Relaxed point defects in CdIn2SiAs4 (I-42m)

Each is one defect in a periodic cell, named by the atoms that it adds and removes. Nearby atoms may have rearranged, and its site needn't be the most stable one. Unless it was free, the lattice is the bulk crystal's, which may come from another functional.

One interstitial As atom (As25Cd6In12Si6, charge -2, atomic moments summing to 0.5 μB), loosely relaxed in r2SCAN:
49
Lattice="3.007 -9.0209 -5.7893 3.007 9.0209 -5.7893 9.0209 -3.007 5.7893" pbc="T T T"
In 5.861 -3.192 -8.98
In 8.977 0.045 -8.676
As 7.259 -4.598 -7.242
As 4.751 4.631 -7.182
As 4.744 -1.346 -7.134
As 10.575 -1.326 -7.11
As 7.401 1.407 -7.056
Cd 8.635 -2.728 -5.983
Cd 3.415 2.608 -6.047
Si 6.003 -6.008 -5.828
Cd 14.982 -2.939 -5.77
Si 6.031 6.027 -5.751
Si 6.032 0.019 -5.676
Si 11.942 -0.008 -5.661
Cd 9.045 2.997 -5.712
As 10.256 -4.347 -4.804
As 4.62 -4.626 -4.509
As 4.609 7.401 -4.451
As 7.348 -7.346 -4.432
As 7.42 4.677 -4.379
As 13.313 -1.419 -4.338
As 7.364 -1.291 -4.28
As 4.734 1.337 -4.273
As 10.59 1.349 -4.291
As 12.076 -6.155 -3.251
In 9.102 -5.945 -2.97
In 11.883 -3.226 -2.993
In 3.065 -6.054 -2.944
In 6.002 -3.062 -2.872
In 2.955 -0.03 -2.868
In 11.986 2.996 -2.768
In 6.052 3.075 -2.779
In 9.028 6.068 -2.782
In 9.029 0.001 -2.668
As 1.579 1.663 -1.383
As 10.281 -7.792 -1.346
As 7.642 -4.436 -1.324
As 10.413 -1.791 -1.335
As 4.389 -1.641 -1.328
As 7.602 1.655 -1.204
As 10.342 4.384 -1.237
Cd 11.973 -6.029 -0.156
Si 8.986 -3.046 0.056
Cd 5.961 -0.01 0.069
Si 8.959 3.022 0.199
As 10.747 1.279 0.694
As 10.367 -4.457 1.371
As 7.65 -1.622 1.391
In 9.231 0.115 2.651

One interstitial Cd atom (As24Cd7In12Si6, charge +2), loosely relaxed in r2SCAN:
49
Lattice="3.007 -9.0209 -5.7893 3.007 9.0209 -5.7893 9.0209 -3.007 5.7893" pbc="T T T"
In 6.159 -3.011 -8.714
In 8.999 -0.015 -8.661
In 5.998 3.012 -8.656
As 10.663 -1.391 -7.155
As 4.701 -1.327 -7.175
As 7.396 -4.672 -7.116
As 7.373 1.366 -7.131
As 4.614 4.639 -7.133
Cd 8.917 -2.904 -5.863
Si 5.965 -6.024 -5.802
Cd 3.096 2.91 -5.846
Cd 8.996 2.997 -5.798
Si 6.016 5.998 -5.792
Cd 2.999 -3.024 -5.651
Si 6.042 0.035 -5.714
Si 11.979 -0.021 -5.744
As 7.323 -7.454 -4.513
As 10.625 -4.612 -4.511
As 13.446 -1.351 -4.487
As 7.369 4.613 -4.456
As 4.658 7.415 -4.494
As 4.632 -4.66 -4.424
As 7.37 -1.376 -4.402
As 4.63 1.352 -4.398
As 10.626 1.379 -4.448
In 8.848 -6.048 -2.959
In 5.996 -3.023 -2.883
In 12.043 -2.856 -2.905
In 2.995 -0.038 -2.888
In 9.013 0.011 -2.896
In 6.014 3.005 -2.895
In 12.017 2.984 -2.902
In 8.996 5.984 -2.93
Cd 12.018 -6.006 -2.717
As 10.318 -7.716 -1.422
As 7.619 -4.406 -1.359
As 4.365 -1.663 -1.363
As 1.617 1.601 -1.369
As 7.618 1.612 -1.367
As 10.399 4.388 -1.393
As 10.365 -1.616 -1.336
Cd 5.983 -0.022 -0.058
Si 9.015 3.009 -0.096
Si 9.018 -3.05 -0.024
As 7.585 -1.694 1.258
As 10.397 1.595 1.29
As 10.376 -4.394 1.352
In 8.967 -0.181 2.848
Cd 9.006 -3.032 5.753

One interstitial Si atom (As24Cd6In12Si7, charge +4), relaxed in r2SCAN:
49
Lattice="3.007 -9.0209 -5.7893 3.007 9.0209 -5.7893 9.0209 -3.007 5.7893" pbc="T T T"
In 8.937 0.02 -8.705
In 6.18 -3.014 -8.589
As 7.348 1.383 -7.15
As 4.656 4.683 -7.186
As 7.485 -4.704 -7.098
As 4.611 -1.435 -7.149
As 10.604 -1.277 -7.147
Cd 9.049 -2.953 -5.823
Si 6.01 -0.027 -5.842
Cd 3.236 3.001 -5.812
Si 6.005 6 -5.771
Si 6.045 -6.019 -5.75
Cd 3.036 -3.041 -5.745
As 4.674 -4.636 -4.45
As 7.327 -1.432 -4.492
As 13.436 -1.292 -4.471
As 10.679 1.435 -4.473
As 7.43 4.607 -4.483
As 4.603 7.384 -4.487
As 7.375 -7.366 -4.37
As 10.607 -4.547 -4.413
As 4.618 1.248 -4.43
In 9.009 -0.005 -3.163
In 12.206 -3.006 -3.003
In 5.919 2.999 -3.034
In 3.038 -5.975 -2.905
In 9.038 -5.995 -2.89
In 6.032 -3.049 -2.877
In 2.971 -0.074 -2.862
In 11.994 3.03 -2.868
In 8.841 6.023 -2.799
As 7.642 -4.416 -1.351
As 4.376 -1.701 -1.365
As 10.405 4.472 -1.372
As 10.369 -7.582 -1.3
As 10.309 -1.584 -1.3
As 1.703 1.595 -1.302
As 7.744 1.585 -1.266
Cd 6.009 -6.057 -0.073
Cd 12.009 -11.987 0.008
Si 9.012 -8.987 0.001
Si 9.035 -3.13 0.02
Cd 5.783 0.003 0.007
Si 9.04 0.005 -0.006
Si 9.011 3.181 0.016
As 7.752 -1.572 1.302
As 10.289 1.614 1.301
As 10.413 -4.445 1.359
In 9.021 -0.003 3.167

One interstitial In atom (As24Cd6In13Si6, charge +3), loosely relaxed in r2SCAN:
49
Lattice="3.007 -9.0209 -5.7893 3.007 9.0209 -5.7893 9.0209 -3.007 5.7893" pbc="T T T"
In 6.238 -3.014 -8.715
In 8.997 -0.018 -8.648
In 5.99 3.029 -8.637
As 10.682 -1.386 -7.153
As 4.731 -1.297 -7.234
As 7.42 -4.679 -7.088
As 7.358 1.359 -7.128
As 4.598 4.647 -7.118
Cd 8.917 -2.876 -5.857
Si 5.949 -6.026 -5.809
Cd 3.116 2.896 -5.838
Cd 8.99 2.994 -5.797
Si 6.022 5.995 -5.793
Si 6.049 0.043 -5.685
Si 11.976 -0.009 -5.732
Cd 2.996 -3.03 -5.611
As 7.297 -7.478 -4.539
As 10.656 -4.624 -4.476
As 13.47 -1.324 -4.505
As 7.364 4.604 -4.458
As 4.675 7.428 -4.51
As 4.63 -4.664 -4.422
As 7.374 -1.372 -4.388
As 4.63 1.347 -4.378
As 10.622 1.387 -4.446
In 8.781 -6.053 -2.988
In 5.994 -3.023 -2.886
In 12.054 -2.774 -2.905
In 2.993 -0.052 -2.886
In 9.014 0.025 -2.89
In 6.023 3.003 -2.889
In 12.016 2.984 -2.902
In 8.991 5.972 -2.937
In 12.023 -5.999 -2.674
As 10.291 -7.741 -1.499
As 7.609 -4.41 -1.364
As 4.363 -1.675 -1.372
As 1.617 1.592 -1.376
As 7.616 1.61 -1.355
As 10.404 4.393 -1.4
As 10.356 -1.599 -1.317
Cd 5.974 -0.033 -0.075
Si 9.023 3.013 -0.114
Si 9.016 -3.065 -0.035
Cd 12.011 5.984 -0.041
As 7.564 -1.72 1.23
As 10.373 -4.396 1.347
As 10.38 1.618 1.332
In 8.958 -0.251 2.827

One interstitial In atom (As24Cd6In13Si6, charge +2, atomic moments summing to 0.6 μB), relaxed in r2SCAN:
49
Lattice="3.007 -9.0209 -5.7893 3.007 9.0209 -5.7893 9.0209 -3.007 5.7893" pbc="T T T"
Cd 6.005 0.012 -11.561
In 6.012 -2.99 -8.725
In 8.861 0.027 -8.653
As 7.354 -4.651 -7.204
As 4.671 -1.353 -7.181
As 7.372 1.438 -7.082
As 4.651 4.647 -7.11
As 10.629 -1.411 -7.043
Si 5.938 -5.945 -5.857
Si 6.005 0.014 -5.792
Cd 3.017 3.004 -5.805
Cd 8.882 -3.112 -5.729
Cd 3.123 -2.893 -5.726
Si 12.038 0.018 -5.663
As 7.311 -7.315 -4.462
As 4.616 -4.629 -4.454
As 10.681 -4.603 -4.478
As 7.387 -1.358 -4.459
As 4.621 1.367 -4.464
As 7.372 4.615 -4.453
As 4.639 7.392 -4.469
As 13.439 -1.371 -4.408
As 10.64 1.394 -4.392
In 9.007 -9.032 -3.098
In 3.004 -5.981 -2.871
In 9.006 -5.864 -2.918
In 6.016 -2.997 -2.926
In 12.041 -2.991 -2.893
In 3.008 -0.012 -2.932
In 9.017 -0.023 -2.892
In 5.992 2.982 -2.919
In 12.052 2.99 -2.863
In 9.041 5.844 -2.879
As 4.371 -1.648 -1.389
As 10.418 -1.63 -1.36
As 7.654 1.644 -1.387
As 10.427 -7.61 -1.278
As 7.614 -4.361 -1.338
As 1.638 1.58 -1.339
As 10.442 4.348 -1.297
Cd 5.994 0.012 -0.199
Si 9.102 -3.063 -0.057
Cd 6.041 -6.008 0.026
Si 3.029 -2.992 0.006
Si 9.012 2.99 -0.001
As 10.394 -4.418 1.339
As 7.7 -1.709 1.324
As 10.406 1.636 1.317
In 9.16 -0.028 2.883

As in place of one Cd atom (As25Cd5In12Si6, charge +3), relaxed in r2SCAN:
48
Lattice="3.007 -9.0209 -5.7893 3.007 9.0209 -5.7893 9.0209 -3.007 5.7893" pbc="T T T"
In 5.941 -3.004 -8.646
As 7.299 -4.719 -7.165
As 10.597 -1.427 -7.165
As 4.624 -1.385 -7.097
As 7.377 1.372 -7.054
As 4.626 4.619 -7.146
Cd 8.943 -3.055 -5.807
As 15.025 -3.003 -5.793
Cd 3.013 2.987 -5.79
Si 5.975 -6.037 -5.697
Si 5.986 -0.022 -5.727
As 7.418 -7.4 -4.451
As 13.45 -1.444 -4.467
As 10.716 1.294 -4.452
As 4.568 7.459 -4.472
As 4.618 -4.629 -4.418
As 10.619 -4.626 -4.449
As 7.382 -1.405 -4.432
As 4.616 1.383 -4.413
As 7.314 4.702 -4.431
In 6.015 -8.934 -2.858
In 3.074 -6.018 -2.85
In 9.009 -6.008 -2.881
In 12.009 -3.083 -2.864
In 6.023 -3.024 -2.867
In 3.009 -0.079 -2.913
In 9.031 -0.031 -2.918
In 6.005 2.999 -2.881
As 10.396 -7.645 -1.363
As 10.426 -1.617 -1.368
As 7.774 1.733 -1.405
As 7.646 -4.393 -1.322
As 4.429 -1.597 -1.344
As 1.563 1.559 -1.334
As 10.472 4.445 -1.331
Si 9.02 -9.056 -0.098
Si 3.008 -2.972 -0.085
Cd 6.023 -6.001 0.018
Cd 12.021 -6.041 -0.004
Si 9.054 -3 -0.027
Cd 6.079 0.076 -0.047
Si 9.05 3.032 0.099
As 10.408 -4.389 1.305
As 7.663 -1.61 1.271
As 10.422 1.603 1.364
In 9.097 -6.032 2.843
In 6.019 -2.926 2.827
In 8.948 0.001 2.871

Cd in place of one As atom (As23Cd7In12Si6, charge +1), relaxed in r2SCAN:
48
Lattice="3.007 -9.0209 -5.7893 3.007 9.0209 -5.7893 9.0209 -3.007 5.7893" pbc="T T T"
In 5.987 -2.961 -8.681
As 7.41 -4.595 -7.211
As 10.529 -1.353 -7.219
As 4.665 4.505 -7.189
As 4.632 -1.356 -7.096
Cd 7.319 1.339 -7.065
Si 6.041 -5.97 -5.901
Cd 8.973 -2.99 -5.783
Si 5.98 5.952 -5.823
Cd 3.017 2.977 -5.742
Si 5.908 -0.047 -5.55
As 7.493 -7.316 -4.634
As 4.704 -4.532 -4.605
As 10.68 -4.586 -4.48
As 13.344 -1.39 -4.473
As 10.583 1.247 -4.474
As 7.313 4.522 -4.491
As 4.632 7.373 -4.477
As 7.335 -1.47 -4.34
As 4.479 1.299 -4.288
In 3.071 -5.913 -3.189
In 6.108 -8.892 -3.144
In 9.064 -6.004 -2.975
In 5.964 2.919 -2.871
In 11.978 2.901 -2.926
In 8.945 5.953 -2.935
In 5.979 -3.075 -2.825
In 12.021 -3.001 -2.845
In 2.869 -0.066 -2.789
In 8.976 -0.09 -2.85
As 10.36 -7.667 -1.406
As 7.721 -4.392 -1.386
As 7.66 1.615 -1.354
As 10.386 4.352 -1.387
As 4.34 -1.686 -1.334
As 10.404 -1.641 -1.288
As 1.558 1.648 -1.312
Si 8.977 -9.053 -0.094
Cd 11.939 -5.988 -0.096
Cd 6.056 -0.083 -0.084
Si 9.024 -3.024 0.034
Si 9.022 3.007 -0.002
Cd 11.973 5.987 -0.007
Cd 6.24 -5.856 0.14
As 10.403 1.64 1.339
As 10.352 -4.448 1.369
As 7.611 -1.675 1.353
In 9.008 -0.011 2.858

Cd in place of one As atom (As23Cd7In12Si6, charge +3), relaxed in r2SCAN:
48
Lattice="3.007 -9.0209 -5.7893 3.007 9.0209 -5.7893 9.0209 -3.007 5.7893" pbc="T T T"
In 6.025 -3.024 -8.688
As 7.414 -4.629 -7.174
As 4.627 -1.396 -7.135
As 10.594 -1.408 -7.133
As 4.638 4.594 -7.138
Cd 7.329 1.335 -7.044
Si 6.04 -6.005 -5.855
Cd 8.997 -3.054 -5.783
Si 5.766 -0.237 -5.488
As 7.473 -7.311 -4.517
As 4.718 -4.574 -4.517
As 10.691 -4.6 -4.45
As 13.387 -1.41 -4.469
As 10.61 1.314 -4.467
As 7.358 4.583 -4.484
As 4.631 7.388 -4.47
As 7.42 -1.403 -4.384
As 4.579 1.385 -4.367
In 6.244 -9.085 -3.128
In 2.935 -5.819 -3.137
In 9.097 -5.991 -2.922
In 11.997 -2.979 -2.85
In 6.041 2.974 -2.854
In 11.996 2.974 -2.915
In 9.01 5.972 -2.92
In 5.985 -3.01 -2.83
In 2.904 -0.036 -2.845
In 9.012 0.013 -2.825
As 10.371 -7.678 -1.381
As 7.739 -4.327 -1.419
As 10.415 4.386 -1.352
As 4.372 -1.604 -1.338
As 10.412 -1.602 -1.307
As 1.6 1.66 -1.349
As 7.666 1.651 -1.313
Si 9.001 -9.034 -0.041
Cd 11.941 -6.055 -0.01
Si 3.018 -3.022 -0.032
Si 9.036 -2.974 0.024
Cd 6.062 -0.021 -0.027
Cd 12.009 0.014 0.024
Si 9.052 3.031 0.018
Cd 6.263 -5.797 0.125
As 10.377 -4.407 1.335
As 7.627 -1.64 1.353
As 10.402 1.64 1.355
In 9.009 0.002 2.869
Cd 9.028 -3.003 5.757

Cd in place of one As atom (As23Cd7In12Si6, charge -1), loosely relaxed in r2SCAN:
48
Lattice="3.007 -9.0209 -5.7893 3.007 9.0209 -5.7893 9.0209 -3.007 5.7893" pbc="T T T"
In 6.006 -2.904 -8.692
As 10.612 -1.458 -7.275
As 7.388 -4.603 -7.232
As 4.566 -1.391 -7.093
Cd 7.234 1.297 -7.079
As 4.666 4.615 -7.145
Si 6.018 -5.955 -5.869
Si 11.946 -0.088 -5.898
Cd 8.952 -2.966 -5.826
Cd 3.035 3.01 -5.781
Si 5.953 6.029 -5.754
Cd 14.991 -3.021 -5.715
Si 5.879 -0.076 -5.582
As 7.491 -7.318 -4.634
As 4.609 -4.594 -4.57
As 7.38 4.513 -4.573
As 10.681 -4.567 -4.504
As 13.331 -1.332 -4.505
As 10.62 1.254 -4.458
As 7.288 -1.499 -4.331
As 4.482 1.305 -4.305
As 4.711 7.518 -4.34
In 3.057 -6.071 -3.022
In 9.064 -5.978 -3.009
In 9.006 5.899 -2.969
In 6.208 -8.722 -2.851
In 12.059 -2.967 -2.891
In 8.969 -0.087 -2.897
In 11.991 2.908 -2.888
In 5.995 2.963 -2.926
In 5.937 -3.133 -2.837
In 2.878 -0.052 -2.79
As 10.312 -7.682 -1.425
As 7.715 -4.406 -1.38
As 7.667 1.628 -1.38
As 10.416 4.36 -1.356
As 4.344 -1.675 -1.329
As 10.41 -1.631 -1.319
As 1.555 1.648 -1.302
Cd 6.2 -6.099 -0.099
Cd 11.905 -6.046 -0.086
Cd 6.052 -0.059 -0.097
Si 9.038 -3.023 0.011
Si 9.027 3.014 -0.011
As 7.633 -1.664 1.327
As 10.408 1.655 1.346
As 10.353 -4.443 1.366
In 9.009 -0.003 2.87

Cd in place of one As atom (As23Cd7In12Si6, charge -3), relaxed in r2SCAN:
48
Lattice="3.007 -9.0209 -5.7893 3.007 9.0209 -5.7893 9.0209 -3.007 5.7893" pbc="T T T"
Cd 5.981 -0.014 -11.429
In 6.032 -2.907 -8.686
As 7.412 -4.62 -7.207
As 10.651 -1.387 -7.238
As 4.648 4.692 -7.206
As 4.548 -1.436 -7.078
Cd 7.274 1.329 -6.999
Si 6.045 -5.969 -5.827
Cd 9.01 -2.95 -5.839
Si 11.978 -0.069 -5.823
Cd 3.125 3.042 -5.804
Si 5.965 5.982 -5.754
Si 5.915 -0.095 -5.624
As 7.457 -7.364 -4.556
As 4.648 -4.58 -4.546
As 10.699 -4.577 -4.468
As 10.621 1.373 -4.502
As 7.431 4.566 -4.515
As 13.432 -1.273 -4.428
As 4.723 7.448 -4.397
As 7.324 -1.489 -4.332
As 4.516 1.286 -4.312
In 9.049 -5.991 -2.981
In 3.155 -5.999 -2.863
In 12.12 -2.945 -2.891
In 9.03 -0.025 -2.946
In 6.027 2.977 -2.945
In 11.949 2.966 -2.88
In 8.991 5.972 -2.92
In 6.006 -8.809 -2.828
In 5.99 -3.12 -2.818
In 2.903 -0.048 -2.779
As 10.331 -7.689 -1.409
As 7.685 1.63 -1.376
As 7.755 -4.385 -1.339
As 4.37 -1.679 -1.306
As 10.467 -1.571 -1.344
As 1.57 1.645 -1.278
As 10.402 4.409 -1.322
Cd 6.062 -6.034 -0.205
Cd 11.907 -6.064 -0.069
Cd 6.055 -0.03 -0.062
Si 9.097 -2.974 -0.015
Si 9.042 3.025 -0.008
As 7.667 -1.654 1.33
As 10.435 1.655 1.339
As 10.364 -4.419 1.37
In 9.038 0.005 2.878

Cd in place of one As atom (As23Cd7In12Si6, charge +2, atomic moments summing to 0.5 μB), relaxed in r2SCAN:
48
Lattice="3.007 -9.0209 -5.7893 3.007 9.0209 -5.7893 9.0209 -3.007 5.7893" pbc="T T T"
In 6.01 -2.992 -8.68
As 7.416 -4.614 -7.188
As 10.581 -1.387 -7.152
As 4.626 -1.386 -7.113
Cd 7.347 1.348 -7.058
As 4.651 4.571 -7.149
Si 6.044 -5.987 -5.867
Cd 8.987 -3.031 -5.771
Cd 3.009 3.004 -5.751
Si 5.856 -0.13 -5.551
As 7.492 -7.308 -4.56
As 10.693 -4.593 -4.457
As 4.72 -4.548 -4.548
As 13.376 -1.391 -4.453
As 10.603 1.297 -4.465
As 7.346 4.564 -4.481
As 4.642 7.39 -4.458
As 7.387 -1.432 -4.363
As 4.54 1.349 -4.331
In 6.207 -9.002 -3.115
In 3.003 -5.842 -3.14
In 9.089 -5.99 -2.933
In 6.009 2.953 -2.864
In 11.993 2.958 -2.915
In 8.993 5.97 -2.922
In 5.992 -3.024 -2.825
In 12.015 -2.989 -2.842
In 2.905 -0.037 -2.818
In 9 -0.03 -2.84
As 10.374 -7.669 -1.384
As 7.739 -4.342 -1.398
As 10.409 4.38 -1.356
As 4.367 -1.631 -1.329
As 10.415 -1.612 -1.299
As 7.67 1.641 -1.332
As 1.588 1.655 -1.324
Si 9 -9.035 -0.05
Cd 11.944 -6.02 -0.04
Si 3.008 -3.03 -0.023
Si 9.041 -2.986 0.035
Cd 6.069 -0.04 -0.048
Si 9.044 3.022 0.014
Cd 12.014 6.012 -0.005
Cd 6.257 -5.814 0.124
As 10.376 -4.413 1.359
As 7.629 -1.646 1.36
As 10.409 1.641 1.35
In 9.019 0.002 2.873

Cd in place of one As atom (As23Cd7In12Si6, charge -2, atomic moments summing to 0.5 μB), loosely relaxed in r2SCAN:
48
Lattice="3.007 -9.0209 -5.7893 3.007 9.0209 -5.7893 9.0209 -3.007 5.7893" pbc="T T T"
Cd 5.98 0.004 -11.459
In 6.029 -2.915 -8.686
As 7.407 -4.614 -7.202
As 10.668 -1.433 -7.234
As 4.631 4.69 -7.173
As 4.563 -1.419 -7.091
Cd 7.27 1.316 -7.046
Si 6.038 -5.962 -5.825
Cd 8.996 -2.959 -5.825
Si 11.987 -0.072 -5.846
Cd 3.093 3.025 -5.793
Si 5.953 6.025 -5.758
Si 5.914 -0.093 -5.618
As 7.474 -7.351 -4.572
As 4.639 -4.573 -4.544
As 10.699 -4.577 -4.479
As 10.621 1.331 -4.494
As 7.389 4.568 -4.526
As 13.408 -1.278 -4.431
As 4.72 7.487 -4.363
As 7.323 -1.487 -4.332
As 4.52 1.296 -4.318
In 9.064 -5.989 -2.986
In 3.116 -5.977 -2.884
In 12.099 -2.956 -2.891
In 9.017 -0.047 -2.922
In 6.012 2.973 -2.927
In 11.963 2.965 -2.897
In 9.017 5.94 -2.942
In 6.118 -8.8 -2.81
In 5.982 -3.112 -2.822
In 2.91 -0.036 -2.781
As 10.338 -7.68 -1.408
As 7.747 -4.39 -1.352
As 7.687 1.633 -1.381
As 4.368 -1.668 -1.313
As 10.448 -1.598 -1.334
As 1.577 1.651 -1.282
As 10.416 4.395 -1.33
Cd 6.106 -6.03 -0.144
Cd 11.92 -6.045 -0.068
Cd 6.06 -0.028 -0.072
Si 9.076 -2.989 0.001
Si 9.042 3.02 -0.008
As 7.66 -1.648 1.331
As 10.43 1.652 1.342
As 10.373 -4.413 1.371
In 9.037 0.006 2.881

Cd in place of one Si atom (As24Cd7In12Si5, charge -2), relaxed in r2SCAN:
48
Lattice="3.007 -9.0209 -5.7893 3.007 9.0209 -5.7893 9.0209 -3.007 5.7893" pbc="T T T"
In 5.931 -3.035 -8.749
As 4.518 -1.477 -7.295
As 7.511 1.496 -7.283
As 10.623 -1.376 -7.168
As 7.346 -4.56 -7.126
As 4.662 4.625 -7.147
Si 6.004 -5.962 -5.791
Cd 9 -2.984 -5.765
Cd 6.024 -0.008 -5.787
Si 11.999 -0.019 -5.79
Cd 9.021 2.988 -5.796
Cd 14.983 -3.026 -5.713
Cd 3.069 3.012 -5.741
As 7.438 -7.375 -4.545
As 10.607 -4.666 -4.526
As 4.653 -4.544 -4.484
As 13.365 -1.358 -4.414
As 10.634 1.343 -4.422
As 7.374 4.614 -4.434
As 4.646 7.374 -4.431
As 7.517 -1.486 -4.282
As 4.534 1.473 -4.282
In 6.047 -8.949 -2.959
In 3.076 -5.971 -2.955
In 9.009 -6.015 -2.918
In 11.974 -3.075 -2.948
In 12.033 2.981 -2.891
In 9.006 6.001 -2.899
In 6.095 -3.047 -2.831
In 9.089 -0.101 -2.825
In 2.977 0.067 -2.816
In 5.941 3.043 -2.836
As 10.354 -7.671 -1.363
As 4.388 -1.648 -1.354
As 7.677 1.634 -1.415
As 7.699 -4.431 -1.266
As 10.493 -1.671 -1.274
As 1.56 1.645 -1.257
As 10.396 4.369 -1.344
Cd 11.986 -6.003 -0.1
Cd 6.067 -0.011 -0.086
Si 3.015 -3.003 0.007
Si 9.076 -3.022 0.038
Si 9.002 2.982 -0.017
As 7.651 -1.65 1.341
As 10.362 1.574 1.276
As 10.431 -4.393 1.398
In 9.014 -0.011 2.903

Cd in place of one Si atom (As24Cd7In12Si5, charge -1, atomic moments summing to 0.6 μB), relaxed in r2SCAN:
48
Lattice="3.007 -9.0209 -5.7893 3.007 9.0209 -5.7893 9.0209 -3.007 5.7893" pbc="T T T"
In 5.941 -3.033 -8.764
As 4.495 -1.503 -7.294
As 7.526 1.498 -7.278
As 10.617 -1.372 -7.173
As 7.345 -4.558 -7.133
As 4.664 4.612 -7.14
Si 6.007 -5.964 -5.798
Cd 8.982 -2.956 -5.787
Cd 6.014 -0.014 -5.849
Si 12 -0.018 -5.803
Cd 3.089 2.99 -5.751
Si 6.014 6.008 -5.771
Cd 14.984 -3.017 -5.717
As 7.44 -7.37 -4.549
As 10.601 -4.658 -4.531
As 4.65 -4.549 -4.486
As 13.366 -1.352 -4.415
As 10.646 1.352 -4.43
As 7.382 4.611 -4.435
As 4.642 7.382 -4.434
As 7.491 -1.464 -4.239
As 4.559 1.44 -4.24
In 6.051 -8.946 -2.974
In 3.078 -5.974 -2.959
In 11.977 -3.07 -2.966
In 9.01 -6.016 -2.926
In 12.031 2.98 -2.883
In 9.007 5.997 -2.899
In 6.06 -3.058 -2.813
In 9.108 -0.062 -2.825
In 2.963 0.038 -2.796
In 5.974 3.054 -2.827
As 10.354 -7.669 -1.368
As 7.674 1.63 -1.395
As 7.706 -4.429 -1.276
As 4.383 -1.652 -1.329
As 10.498 -1.676 -1.278
As 1.559 1.65 -1.264
As 10.401 4.377 -1.343
Cd 11.965 -6.013 -0.083
Cd 6.066 -0.017 -0.069
Cd 6.023 -6.022 -0.008
Si 9.069 -3.018 0.039
Si 9.011 2.988 -0.028
As 7.648 -1.65 1.347
As 10.367 1.572 1.279
As 10.425 -4.399 1.4
In 9.01 -0.01 2.9

Cd in place of one In atom (As24Cd7In11Si6, charge -1), relaxed in r2SCAN:
48
Lattice="3.007 -9.0209 -5.7893 3.007 9.0209 -5.7893 9.0209 -3.007 5.7893" pbc="T T T"
In 6.013 -2.996 -8.692
In 8.996 0.019 -8.653
As 7.409 -4.637 -7.163
As 10.646 -1.378 -7.157
As 4.641 -1.374 -7.137
As 7.375 1.376 -7.129
As 4.659 4.643 -7.142
Si 6.027 -5.985 -5.792
Cd 3.036 -3.026 -5.785
Cd 9.024 -3.008 -5.799
Cd 15.007 -2.987 -5.79
Si 6.049 -0.008 -5.786
Si 12.027 -0.028 -5.782
Cd 3.032 3.03 -5.813
Cd 9.011 2.974 -5.801
Si 5.985 6.026 -5.786
As 4.647 -4.658 -4.451
As 4.647 1.365 -4.458
As 7.388 4.642 -4.464
As 7.383 -7.396 -4.449
As 10.645 -4.646 -4.439
As 7.397 -1.396 -4.426
As 13.401 -1.366 -4.445
As 10.665 1.374 -4.443
As 4.631 7.417 -4.444
Cd 3.009 -6.018 -2.9
In 9.013 -6.029 -2.893
In 6.001 -3.037 -2.906
In 12.046 -2.996 -2.916
In 3.013 -0.003 -2.901
In 9.037 -0.008 -2.898
In 6.025 3.001 -2.912
In 12.043 2.99 -2.864
In 9.012 6.007 -2.904
As 4.382 -1.64 -1.35
As 1.644 1.632 -1.35
As 7.649 1.622 -1.354
As 10.389 4.38 -1.354
As 10.391 -7.651 -1.337
As 7.643 -4.392 -1.342
As 10.411 -1.638 -1.342
Si 9.03 -3.012 0.004
Cd 6.004 -0.005 -0.009
Si 9.017 3.009 0.005
As 10.399 -4.397 1.345
As 7.648 -1.634 1.342
As 10.393 1.625 1.343
In 9.019 -0.001 2.907

Si in place of one Cd atom (As24Cd5In12Si7, charge +2), relaxed in r2SCAN:
48
Lattice="3.007 -9.0209 -5.7893 3.007 9.0209 -5.7893 9.0209 -3.007 5.7893" pbc="T T T"
In 5.954 -2.998 -8.653
In 6.064 2.979 -8.653
As 10.604 -1.42 -7.153
As 7.293 -4.715 -7.149
As 4.625 -1.388 -7.089
As 7.38 1.378 -7.055
As 4.639 4.624 -7.146
Cd 8.943 -3.057 -5.8
Cd 3.019 2.997 -5.788
Cd 9.027 3.026 -5.762
Si 5.944 -6.067 -5.721
Si 5.988 -0.011 -5.73
As 7.398 -7.412 -4.455
As 10.635 -4.632 -4.451
As 13.528 -1.523 -4.512
As 4.496 7.522 -4.506
As 4.612 -4.643 -4.422
As 7.383 -1.392 -4.427
As 10.722 1.318 -4.45
As 4.617 1.388 -4.403
As 7.328 4.71 -4.426
In 5.992 -8.958 -2.864
In 9.005 -6.017 -2.896
In 12.032 -3.071 -2.878
In 6.016 -3.022 -2.877
In 2.99 -0.058 -2.909
In 9.043 -0.011 -2.917
In 6.009 3.022 -2.88
As 10.396 -7.663 -1.375
As 10.434 -1.618 -1.373
As 7.763 1.731 -1.399
As 7.646 -4.394 -1.341
As 4.412 -1.594 -1.349
As 1.487 1.486 -1.287
As 10.54 4.512 -1.288
Si 9.049 -9.077 -0.067
Si 2.985 -2.942 -0.056
Cd 6.079 0.081 -0.065
Cd 12.015 -6.05 -0.009
Si 9.051 -3.005 -0.037
Si 12.023 6.01 -0.001
Si 9.08 3.053 0.07
As 10.405 -4.392 1.3
As 7.654 -1.617 1.263
As 10.418 1.606 1.366
In 9.085 -6.016 2.869
In 6.033 -2.94 2.855
In 8.965 -0.028 2.872
